Relaxed surfaces of AlHf3N2 (P63/mmc)

Miller indices refer to the conventional cell with roughly a = 3.2 Å, c = 19.6 Å. A slab's termination, or an adsorbate's site, needn't be the most stable one. Unless it was free, the lattice is the bulk crystal's, which may come from another functional.

A (10-10) slab (8 Al, 24 Hf and 16 N atoms), relaxed in PBEsol:
48
Lattice="3.1564 0 0 0 19.513 0 0 0 28.6676" pbc="T T F"
Al 0 4.878 7.862
Hf 1.578 2.533 8.562
Hf 1.578 7.224 8.562
N 0 1.21 9.257
N 0 8.546 9.257
Hf 1.578 0.078 10.325
Al 1.578 4.878 10.294
Hf 1.578 9.679 10.325
Hf 0 2.629 11.145
Hf 0 7.128 11.145
N 0 11.087 11.112
N 0 18.182 11.112
N 1.578 1.295 12.063
N 1.578 8.462 12.063
Hf 1.578 12.273 12.051
Hf 1.578 16.996 12.051
Hf 0 0.026 13.016
Al 0 4.878 12.955
Hf 0 9.731 13.016
Al 0 14.635 12.962
N 1.578 11.086 13.826
N 1.578 18.183 13.826
Hf 1.578 2.603 13.85
Hf 1.578 7.153 13.85
N 0 1.33 14.842
N 0 8.427 14.842
Hf 0 12.36 14.817
Hf 0 16.91 14.817
Al 1.578 4.878 15.705
Hf 1.578 9.782 15.652
Al 1.578 14.635 15.713
Hf 1.578 19.487 15.652
Hf 0 2.517 16.617
Hf 0 7.24 16.617
N 0 11.051 16.605
N 0 18.218 16.605
Hf 1.578 12.385 17.523
Hf 1.578 16.884 17.523
N 1.578 1.331 17.555
N 1.578 8.426 17.555
Hf 0 9.834 18.343
Hf 0 19.435 18.343
Al 0 14.635 18.374
N 1.578 10.967 19.41
N 1.578 18.303 19.41
Hf 0 12.289 20.106
Hf 0 16.98 20.106
Al 1.578 14.635 20.805

A (10-18) slab (12 Al, 36 Hf and 24 N atoms), relaxed in PBEsol:
72
Lattice="3.1564 0 0 0 29.3083 0 0 0 25.5659" pbc="T T F"
Hf 0 9.848 7.59
Hf 0 2.497 7.791
N 1.578 11.358 7.778
N 0 0.537 8.224
Hf 0 12.898 8.251
Al 0 5.389 8.38
N 1.578 14.458 8.358
Hf 0 27.702 8.499
Al 0 19.851 8.622
N 0 25.519 8.714
Hf 0 15.869 8.839
Hf 0 23.46 8.778
Hf 1.578 7.747 9.269
Hf 1.578 0.739 9.698
N 0 9.351 9.651
Hf 1.578 10.874 10.05
Al 1.578 18.01 9.979
N 1.578 27.868 9.987
Al 1.578 3.571 10.098
Hf 1.578 25.677 10.213
N 0 12.437 10.323
N 1.578 23.467 10.33
Hf 1.578 21.228 10.434
Hf 1.578 14.014 10.67
Hf 0 5.79 11.202
N 1.578 7.335 11.517
Hf 0 28.007 11.578
Al 0 16.195 11.743
Hf 0 8.869 11.824
N 0 25.821 11.812
Hf 0 23.589 11.914
Al 0 1.596 12.001
Hf 0 19.149 12.112
N 0 21.389 12.059
N 1.578 10.429 12.207
Hf 0 12 12.503
Hf 1.578 3.785 13.063
N 0 5.356 13.359
N 1.578 23.704 13.507
Hf 1.578 25.944 13.453
Al 1.578 14.188 13.565
Hf 1.578 6.916 13.742
Hf 1.578 21.504 13.652
N 1.578 19.272 13.754
Al 1.578 28.898 13.823
N 0 8.45 14.049
Hf 1.578 17.086 13.988
Hf 1.578 9.994 14.364
Hf 0 1.771 14.896
Hf 0 23.866 15.132
N 1.578 3.348 15.243
N 0 21.626 15.236
Hf 0 19.416 15.353
Hf 0 4.911 15.516
Al 0 12.213 15.468
N 0 17.225 15.579
Al 0 27.083 15.587
N 1.578 6.434 15.915
Hf 0 15.045 15.868
Hf 0 8.038 16.297
Hf 1.578 29.225 16.727
Hf 1.578 21.633 16.788
N 1.578 19.574 16.852
Al 1.578 25.242 16.944
Hf 1.578 17.391 17.067
N 0 1.327 17.208
Al 1.578 10.396 17.186
Hf 1.578 2.887 17.315
N 1.578 15.248 17.342
N 0 4.427 17.788
Hf 1.578 13.288 17.775
Hf 1.578 5.937 17.976

A (10-15) slab (10 Al, 30 Hf and 20 N atoms), relaxed in PBEsol with the first 22 atoms held:
60
Lattice="3.1564 0 0 1.5782 23.8235 0 0 0 25.6349" pbc="T T F"
Hf 1.578 14.368 10.854
N 3.156 15.969 10.863
Hf 1.578 17.551 10.858
N 3.156 19.132 10.854
Hf 1.578 20.733 10.862
Hf 1.578 2.195 11.228
N 3.156 6.959 11.227
Al 3.156 23.114 11.418
Hf 3.156 4.855 11.978
Al 1.578 10.419 12.538
N 3.156 2.75 12.729
Hf 1.578 7.514 12.728
Hf 3.156 12.8 13.093
N 1.578 14.401 13.102
Hf 3.156 15.982 13.097
N 1.578 17.564 13.093
Hf 3.156 19.164 13.101
Hf 3.156 0.627 13.467
N 1.578 5.391 13.466
Al 1.578 21.546 13.657
Hf 1.578 3.286 14.217
Al 3.156 8.85 14.777
Hf 3.156 7.885 7.586
Hf 1.578 10.523 8.133
Al 1.578 13.497 8.155
N 3.156 5.91 8.315
N 1.578 17.517 8.539
N 1.578 20.682 8.504
Hf 3.156 16.023 8.672
Hf 3.156 19.134 8.712
Hf 3.156 22.165 8.683
Hf 3.156 3.921 8.988
N 1.578 8.515 8.976
Al 3.156 0.727 9.274
Hf 1.578 6.45 9.749
Al 3.156 11.96 10.243
N 1.578 4.314 10.468
Hf 3.156 9.065 10.451
N 1.578 1.172 15.014
Hf 3.156 5.978 14.968
Hf 1.578 11.239 15.323
N 3.156 12.845 15.334
Hf 1.578 14.432 15.301
N 3.156 15.994 15.34
Hf 1.578 17.598 15.306
N 3.156 3.818 15.719
Hf 3.156 22.86 15.687
Al 3.156 19.993 15.905
Hf 3.156 1.606 16.664
Al 1.578 7.445 16.909
Hf 1.578 4.29 17.14
N 1.578 23.319 17.098
Hf 3.156 9.816 17.5
Hf 3.156 12.848 17.466
Hf 3.156 15.961 17.518
N 1.578 14.459 17.636
N 1.578 11.3 17.678
N 1.578 2.415 17.757
Hf 1.578 21.491 17.913
Al 1.578 18.494 18.003

A (10-12) slab (8 Al, 24 Hf and 16 N atoms), relaxed in PBEsol:
48
Lattice="3.1564 0 0 0 20.2644 0 0 0 27.8136" pbc="T T F"
Hf 1.578 6.576 7.709
N 0 7.66 8.649
Al 1.578 3.771 8.795
Hf 0 1.389 9.033
N 1.578 20.194 9.347
Hf 1.578 8.471 9.987
Hf 0 5.822 10.127
Hf 0 18.817 10.058
N 1.578 17.246 10.435
N 0 9.584 11.108
Hf 0 15.882 11.054
Al 0 3.212 11.328
N 1.578 6.862 11.38
Al 1.578 13.391 11.403
Hf 1.578 0.811 11.54
N 0 19.53 12.043
Hf 1.578 10.576 12.24
Hf 0 7.848 12.613
Hf 1.578 18.051 12.639
Hf 1.578 5.157 12.809
N 0 16.542 13.085
N 1.578 8.974 13.725
Hf 1.578 15.065 13.716
Al 0 12.592 13.83
Al 1.578 2.51 13.983
Hf 0 0.037 14.097
N 0 6.128 14.089
N 1.578 18.824 14.728
Hf 0 9.945 15.004
Hf 1.578 7.254 15.201
Hf 0 17.316 15.174
Hf 0 4.527 15.573
N 1.578 15.836 15.77
Hf 0 14.291 16.274
Al 0 1.711 16.411
N 0 8.24 16.433
Al 1.578 11.89 16.486
N 1.578 5.518 16.705
Hf 1.578 19.484 16.759
N 0 18.12 17.379
Hf 1.578 9.28 17.687
Hf 0 6.631 17.827
Hf 1.578 16.55 17.756
N 0 15.172 18.466
Hf 1.578 13.713 18.781
Al 0 11.331 19.018
N 1.578 7.442 19.165
Hf 0 8.526 20.104

A (20-21) slab (16 Al, 48 Hf and 32 N atoms), relaxed in PBEsol with the first 54 atoms held:
96
Lattice="3.1564 0 0 1.5782 39.1216 0 0 0 29.6118" pbc="T T F"
N 1.578 0.971 11.794
Hf 1.578 29.007 11.931
N 3.156 17.921 12.068
N 1.578 8.124 12.295
Hf 3.156 21.813 12.341
Al 1.578 33.873 12.272
Hf 1.578 12.017 12.568
Hf 1.578 38.74 12.613
Hf 3.156 26.341 12.658
Hf 1.578 16.545 12.885
N 3.156 30.233 12.93
Al 3.156 4.484 12.954
N 1.578 20.437 13.158
Hf 3.156 9.351 13.295
N 3.156 37.386 13.431
Al 3.156 14.217 13.635
Hf 1.578 2.157 13.704
N 1.578 27.59 13.659
Hf 1.578 31.482 13.931
Hf 1.578 6.685 14.021
Hf 3.156 19.083 13.976
Hf 1.578 36.01 14.248
N 1.578 10.577 14.294
Al 3.156 23.95 14.317
N 3.156 0.78 14.521
Hf 3.156 28.816 14.658
N 1.578 17.73 14.795
N 3.156 7.933 15.022
Al 3.156 33.682 14.999
Hf 1.578 21.622 15.067
Hf 3.156 11.826 15.295
Hf 3.156 38.549 15.34
Hf 1.578 26.15 15.385
Hf 3.156 16.354 15.612
Al 1.578 4.293 15.681
N 1.578 30.042 15.657
N 3.156 20.246 15.884
Hf 1.578 9.16 16.021
N 1.578 37.195 16.158
Hf 3.156 1.966 16.431
Al 1.578 14.026 16.362
N 3.156 27.399 16.386
Hf 3.156 6.494 16.748
Hf 1.578 18.892 16.703
Hf 3.156 31.291 16.658
N 3.156 10.386 17.021
Al 1.578 23.759 17.044
Hf 3.156 35.819 16.975
N 1.578 0.589 17.248
Hf 1.578 28.625 17.385
N 3.156 17.539 17.522
N 1.578 7.742 17.749
Al 1.578 33.491 17.726
Hf 3.156 21.431 17.794
Al 3.156 4.861 7.877
Hf 1.578 2.466 8.393
Hf 1.578 7.157 8.727
N 3.156 1.097 8.979
Al 3.156 24.313 9.24
N 3.156 8.433 9.513
Hf 1.578 21.923 9.757
Hf 3.156 39.002 9.957
Hf 1.578 26.608 10.08
Al 1.578 4.68 10.304
N 3.156 20.545 10.351
N 1.578 37.534 10.634
Hf 1.578 9.503 10.652
N 3.156 27.907 10.834
Hf 3.156 2.359 10.979
Hf 3.156 6.878 11.292
Hf 1.578 19.336 11.335
N 3.156 10.858 11.539
Hf 3.156 36.314 11.52
Al 1.578 24.138 11.663
Hf 1.578 11.653 18.022
Hf 1.578 38.297 17.98
Hf 3.156 26.043 18.109
Hf 1.578 16.166 18.34
N 3.156 29.847 18.376
Hf 3.156 9.047 18.671
N 1.578 20.141 18.654
Al 3.156 13.851 19.016
N 3.156 37.096 18.961
N 1.578 27.148 19.154
Hf 3.156 18.675 19.341
Hf 1.578 31.116 19.406
Hf 1.578 35.725 19.568
N 1.578 10.111 19.812
Hf 3.156 28.492 20.031
N 1.578 17.455 20.32
Al 3.156 33.415 20.285
Hf 3.156 11.393 20.593
Hf 3.156 16.081 20.919
N 1.578 29.552 21.186
Al 1.578 13.689 21.439
Hf 3.156 30.809 21.898

A (10-14) slab (10 Al, 30 Hf and 20 N atoms), relaxed in PBEsol:
60
Lattice="3.1564 0 0 0 22.3676 0 0 0 26.4541" pbc="T T F"
N 1.578 9.087 7.634
Hf 0 4.497 8.057
N 0 19.929 8.229
Hf 1.578 21.422 8.264
Hf 1.578 7.199 8.39
Al 0 1.466 8.622
Hf 0 9.85 8.634
Al 0 12.836 8.56
N 0 16.794 8.572
Hf 1.578 18.413 8.585
Hf 1.578 15.33 8.832
N 1.578 5.108 9.392
N 0 7.885 9.811
Hf 1.578 3.101 10.392
Hf 0 20.213 10.564
N 1.578 18.614 10.703
Hf 0 5.811 10.798
Al 1.578 11.422 10.771
Al 1.578 0.257 10.907
Hf 0 17.045 10.905
N 1.578 15.468 10.988
Hf 0 13.872 11.199
Hf 1.578 8.546 11.255
N 0 3.811 11.818
N 1.578 6.526 12.239
Hf 0 1.782 12.791
Hf 1.578 18.882 12.916
N 0 17.28 13.091
Hf 1.578 4.503 13.227
Al 0 10.073 13.19
Hf 1.578 15.686 13.227
Al 0 21.299 13.264
N 0 14.092 13.363
Hf 1.578 12.49 13.538
Hf 0 7.223 13.663
N 1.578 2.479 14.215
N 0 5.194 14.636
Hf 1.578 0.459 15.2
Hf 0 17.501 15.255
Al 1.578 8.748 15.547
Hf 0 14.328 15.549
N 1.578 15.905 15.466
Hf 0 3.194 15.656
Al 1.578 19.951 15.683
N 1.578 12.759 15.751
Hf 0 11.16 15.89
Hf 1.578 5.904 16.062
N 0 1.12 16.643
N 1.578 3.898 17.062
Hf 1.578 16.043 17.623
Al 0 7.539 17.832
Hf 0 21.523 17.82
Hf 1.578 12.96 17.869
N 0 14.578 17.883
Al 0 18.537 17.894
Hf 1.578 1.807 18.064
Hf 1.578 9.95 18.19
N 0 11.444 18.225
Hf 0 4.508 18.397
N 1.578 22.286 18.82

A (10-11) slab (8 Al, 24 Hf and 16 N atoms), relaxed in PBEsol with the first 24 atoms held:
48
Lattice="3.1564 0 0 1.5782 19.7035 0 0 0 28.6718" pbc="T T F"
N 3.156 10.437 11.966
Hf 1.578 18.945 12.237
N 1.578 7.75 12.509
Al 3.156 4.073 12.914
N 3.156 17.538 12.96
Hf 1.578 11.613 13.05
Hf 1.578 1.699 13.502
Hf 3.156 8.904 13.591
Hf 1.578 16.109 13.68
Hf 1.578 6.194 14.131
N 3.156 0.269 14.222
Al 3.156 13.735 14.268
N 1.578 10.058 14.673
Hf 3.156 18.566 14.945
N 3.156 7.37 15.216
Al 1.578 3.693 15.621
N 1.578 17.159 15.667
Hf 3.156 11.234 15.758
Hf 3.156 1.319 16.209
Hf 1.578 8.524 16.298
Hf 3.156 15.73 16.387
Hf 3.156 5.815 16.839
N 3.156 19.593 16.929
Al 1.578 13.356 16.975
Al 3.156 4.79 7.863
Hf 1.578 2.373 8.221
N 3.156 0.967 8.715
Hf 1.578 7.01 8.872
Hf 3.156 19.391 9.607
N 3.156 8.228 9.747
N 1.578 17.88 10.179
Al 1.578 4.446 10.276
Hf 3.156 2.088 10.795
Hf 1.578 9.216 10.954
Hf 3.156 16.606 10.98
Hf 3.156 6.566 11.42
N 1.578 0.653 11.515
Al 1.578 14.169 11.643
N 3.156 9.658 17.371
Hf 1.578 18.131 17.561
N 1.578 6.891 17.945
Hf 1.578 10.852 18.482
N 3.156 16.863 18.458
Hf 3.156 8.172 18.913
Hf 1.578 15.453 18.968
Al 3.156 13.091 19.519
N 1.578 9.155 20.137
Hf 3.156 10.36 20.941

A (10-15) slab (10 Al, 30 Hf and 20 N atoms), relaxed in PBEsol with the first 23 atoms held:
60
Lattice="3.1564 0 0 1.5782 23.8235 0 0 0 26.0041" pbc="T T F"
Hf 1.578 3.286 11.228
Al 3.156 8.85 11.787
N 1.578 1.182 11.978
Hf 3.156 5.946 11.978
Hf 1.578 11.232 12.343
Hf 1.578 14.414 12.347
N 3.156 15.996 12.343
N 3.156 12.832 12.352
Hf 1.578 17.596 12.351
N 3.156 3.823 12.716
Hf 3.156 22.882 12.716
Al 3.156 19.978 12.907
Hf 3.156 1.718 13.467
Al 1.578 7.282 14.026
Hf 1.578 4.378 14.217
N 1.578 23.437 14.217
Hf 3.156 9.664 14.582
N 1.578 11.264 14.591
Hf 3.156 12.846 14.586
N 1.578 14.428 14.581
Hf 3.156 16.028 14.59
N 1.578 2.255 14.955
Hf 1.578 21.314 14.955
Hf 3.156 8.916 7.632
N 1.578 4.144 7.681
N 3.156 15.958 7.842
N 3.156 19.112 7.773
Hf 1.578 14.452 7.966
Hf 1.578 17.572 7.992
Hf 1.578 20.596 7.954
Hf 1.578 2.27 8.304
N 3.156 7.074 8.351
Al 3.156 22.948 8.556
Hf 3.156 4.947 8.775
Al 1.578 10.367 9.622
N 3.156 2.755 9.722
Hf 1.578 7.495 9.785
Hf 3.156 12.766 10.058
N 1.578 14.403 10.113
N 1.578 17.561 10.122
Hf 3.156 19.166 10.125
Hf 3.156 15.967 10.153
N 1.578 5.381 10.422
Hf 3.156 0.6 10.484
Al 1.578 21.538 10.693
Al 1.578 18.434 15.192
Hf 1.578 0.119 15.688
Al 3.156 6.041 15.907
N 3.156 21.866 16.444
Hf 3.156 2.657 16.487
Hf 1.578 11.279 16.738
Hf 1.578 8.25 16.814
Hf 1.578 14.377 16.772
N 3.156 12.876 16.914
N 3.156 9.725 16.97
N 3.156 0.635 17.12
Al 3.156 16.9 17.289
Hf 3.156 19.864 17.29
Al 1.578 4.783 17.658
Hf 1.578 22.495 17.839

A (0001) slab (2 Al, 6 Hf and 4 N atoms), relaxed in PBEsol with the first 5 atoms held:
12
Lattice="3.1564 0 0 -1.5782 2.7335 0 0 0 32.2434" pbc="T T F"
Hf 0 1.822 12.717
Al 0 0 14.987
Hf 0 1.822 17.256
N 1.578 0.911 18.572
Hf 0 0 19.865
Hf 1.578 0.911 7.502
N 0 1.822 8.825
Hf 0 0 10.102
N 1.578 0.911 11.402
N 0 1.822 21.166
Hf 1.578 0.911 22.5
Al 0 0 24.722

A (1 0 -1 12) slab (16 Al, 48 Hf and 32 N atoms), relaxed in PBEsol with the first 36 atoms held:
96
Lattice="3.1564 0 0 0 38.1674 0 0 0 26.1801" pbc="T T F"
N 0 15.58 11.047
Hf 1.578 31.641 11.314
N 1.578 33.88 11.513
Hf 0 22.273 11.605
Al 0 7.482 11.693
Hf 1.578 17.024 11.693
Al 0 26.566 11.693
Hf 1.578 36.107 11.693
Hf 0 11.775 11.78
N 1.578 0.167 11.872
Hf 1.578 2.406 12.071
N 0 18.468 12.338
N 1.578 13.23 12.445
Hf 0 29.292 12.711
N 0 31.531 12.91
Hf 1.578 19.924 13.003
Al 1.578 5.133 13.09
Hf 0 14.675 13.09
Al 1.578 24.216 13.09
Hf 0 33.758 13.09
Hf 1.578 9.425 13.177
N 0 35.985 13.27
Hf 0 0.057 13.469
N 1.578 16.119 13.735
N 0 10.881 13.842
Hf 1.578 26.943 14.109
N 1.578 29.182 14.308
Hf 0 17.574 14.4
Al 0 2.783 14.488
Hf 1.578 12.325 14.488
Al 0 21.867 14.488
Hf 1.578 31.409 14.488
Hf 0 7.076 14.575
N 1.578 33.636 14.667
Hf 1.578 35.875 14.866
N 0 13.769 15.133
Hf 0 5.126 7.617
Hf 1.578 18.878 7.738
N 0 7.203 7.808
Hf 0 9.246 7.797
N 0 20.296 8.208
Al 1.578 32.333 8.281
N 1.578 25.912 8.398
Hf 1.578 36.534 8.559
N 1.578 0.421 8.802
Hf 0 27.062 8.804
Hf 1.578 2.585 8.919
Al 0 12.003 8.94
Hf 0 16.471 8.972
Hf 1.578 21.694 9.007
Al 0 30.277 8.996
N 1.578 4.895 9.092
Hf 1.578 7.116 9.29
N 0 23.155 9.484
N 1.578 17.939 9.673
Hf 0 34.03 9.911
Hf 1.578 24.587 9.994
N 0 36.271 10.103
Al 1.578 9.83 10.248
Hf 0 0.316 10.313
Hf 0 19.367 10.334
Hf 1.578 14.11 10.359
N 0 2.534 10.467
Al 1.578 28.727 10.505
Hf 0 4.73 10.635
N 1.578 20.844 10.954
N 1.578 8.52 15.242
Hf 0 24.612 15.535
Al 1.578 0.718 15.723
N 0 26.808 15.689
Hf 0 9.978 15.836
Hf 1.578 15.207 15.8
Al 1.578 19.537 15.89
Hf 0 29.03 15.875
Hf 1.578 4.733 15.974
N 0 31.246 16.083
Hf 0 33.484 16.27
N 1.578 11.417 16.511
N 0 6.183 16.614
N 1.578 24.527 16.976
Hf 1.578 22.429 17.143
Al 0 37.143 17.06
Hf 0 12.904 17.22
Hf 1.578 26.701 17.158
Hf 0 2.423 17.346
Hf 1.578 7.672 17.279
Al 0 17.142 17.26
N 1.578 28.921 17.376
Hf 1.578 30.966 17.624
N 0 9.097 17.933
Al 1.578 35.153 17.933
N 1.578 3.717 18.101
N 0 21.772 18.246
Hf 0 19.826 18.345
Hf 0 5.181 18.506
Hf 1.578 10.538 18.454

A (20-23) slab (16 Al, 48 Hf and 32 N atoms), relaxed in PBEsol with the first 51 atoms held:
96
Lattice="3.1564 0 0 1.5782 39.8782 0 0 0 29.0234" pbc="T T F"
Hf 1.578 35.826 11.736
Hf 1.578 18.534 11.826
Hf 1.578 1.241 11.917
Hf 1.578 11.164 12.14
Al 3.156 33.418 12.161
N 1.578 29.722 12.315
Hf 3.156 8.424 12.495
N 3.156 17.081 12.452
N 1.578 39.645 12.538
N 3.156 27.004 12.675
Al 1.578 23.308 12.829
Hf 1.578 5.683 12.85
Hf 1.578 15.606 13.073
Hf 3.156 38.192 13.164
Hf 3.156 20.899 13.254
Al 3.156 13.198 13.498
Hf 3.156 30.822 13.477
N 1.578 9.502 13.653
Hf 1.578 28.082 13.832
N 1.578 36.739 13.79
N 1.578 19.424 13.875
N 3.156 6.784 14.012
Al 1.578 3.088 14.167
Hf 3.156 25.342 14.188
Hf 3.156 35.264 14.411
Hf 3.156 17.972 14.501
Hf 3.156 0.679 14.592
Hf 3.156 10.602 14.815
Al 1.578 32.856 14.836
N 3.156 29.16 14.99
N 1.578 16.519 15.127
Hf 1.578 7.862 15.17
N 3.156 39.082 15.213
N 1.578 26.442 15.35
Hf 3.156 5.121 15.525
Al 3.156 22.746 15.504
Hf 3.156 15.044 15.748
Hf 1.578 37.63 15.839
Hf 1.578 20.337 15.929
Al 1.578 12.636 16.173
Hf 1.578 30.26 16.152
N 3.156 8.94 16.328
Hf 3.156 27.52 16.508
N 3.156 36.177 16.465
N 3.156 18.862 16.551
N 1.578 6.222 16.688
Al 3.156 2.525 16.842
Hf 1.578 24.779 16.863
Hf 1.578 34.702 17.086
Hf 1.578 17.41 17.176
Hf 1.578 0.117 17.267
Hf 1.578 6.898 7.741
N 3.156 8.05 8.623
Al 1.578 4.071 8.99
Hf 3.156 26.536 9.061
Hf 3.156 1.668 9.367
N 1.578 0.229 9.781
Hf 1.578 8.95 9.909
N 1.578 27.689 9.944
Hf 3.156 6.246 10.159
Al 3.156 23.726 10.312
Hf 1.578 38.766 10.582
Hf 1.578 21.334 10.691
N 3.156 10.162 10.961
N 3.157 19.884 11.067
N 3.156 37.215 11.055
Hf 3.156 28.581 11.232
N 1.578 7.364 11.348
Al 3.156 3.647 11.51
Hf 1.578 25.892 11.482
Hf 1.579 10.047 17.495
Al 3.156 32.297 17.49
N 1.578 28.582 17.66
Hf 3.156 7.37 17.779
N 3.156 15.952 17.8
N 1.578 38.605 17.948
N 3.156 25.855 18.012
Al 1.576 22.129 18.097
Hf 1.578 14.47 18.422
Hf 3.156 37.056 18.42
Hf 3.156 19.657 18.591
Al 3.157 12.083 18.781
Hf 3.156 29.703 18.851
N 1.578 8.272 19.051
Hf 1.578 27.006 19.102
N 1.578 35.715 19.222
N 1.578 18.334 19.303
Hf 3.157 34.278 19.636
Hf 3.156 16.786 19.77
Hf 3.156 9.427 20.007
Al 1.578 31.878 20.013
N 3.156 27.903 20.386
N 1.578 15.45 20.574
Hf 3.156 14.014 20.972
Al 1.578 11.576 21.163
Hf 1.578 29.058 21.269

A (10-16) slab (10 Al, 30 Hf and 20 N atoms), relaxed in PBEsol with the first 23 atoms held:
60
Lattice="3.1564 0 0 0 25.4903 0 0 0 25.183" pbc="T T F"
Hf 1.578 3.017 10.857
Al 1.578 5.927 10.922
Al 0 18.672 10.922
Hf 0 21.582 10.988
N 1.578 0.837 11.405
Hf 0 8.25 11.685
N 1.578 9.844 11.834
Hf 0 11.42 11.969
Hf 1.578 24.165 11.969
N 1.578 12.996 12.103
Hf 0 14.589 12.252
N 1.578 22.002 12.532
Hf 0 1.258 12.949
Al 0 4.168 13.015
Al 1.578 16.913 13.015
Hf 1.578 19.823 13.08
N 0 24.568 13.498
Hf 1.578 6.491 13.778
N 0 8.085 13.927
Hf 1.578 9.661 14.061
Hf 0 22.406 14.061
N 0 11.237 14.195
Hf 1.578 12.83 14.344
Hf 0 11.856 7.623
N 1.578 13.374 7.621
N 1.578 16.525 7.818
Hf 1.578 2.099 7.881
Hf 0 14.965 7.904
Hf 0 17.985 8.119
N 1.578 0.058 8.424
Hf 0 4.668 8.698
Al 0 7.569 8.914
Al 1.578 20.302 8.911
Hf 1.578 23.501 8.914
N 0 2.588 9.33
Hf 1.578 9.995 9.552
N 0 11.626 9.745
Hf 0 0.462 9.888
Hf 1.578 13.183 9.927
N 0 14.766 10.026
Hf 1.578 16.36 10.165
N 0 23.762 10.42
N 0 20.239 14.67
Al 1.578 2.642 14.957
Hf 1.578 25.055 15.032
Al 0 15.181 15.122
Hf 0 18.06 15.159
N 1.578 22.821 15.595
Hf 0 4.901 15.861
N 1.578 6.355 16.145
Hf 0 7.921 16.066
Hf 1.578 20.546 16.345
N 1.578 9.498 16.379
Hf 0 11.013 16.379
N 1.578 18.399 16.603
Al 0 1.149 16.659
Al 1.578 13.506 17.096
Hf 0 23.19 17.053
Hf 1.578 16.505 17.256
N 0 21.273 17.499
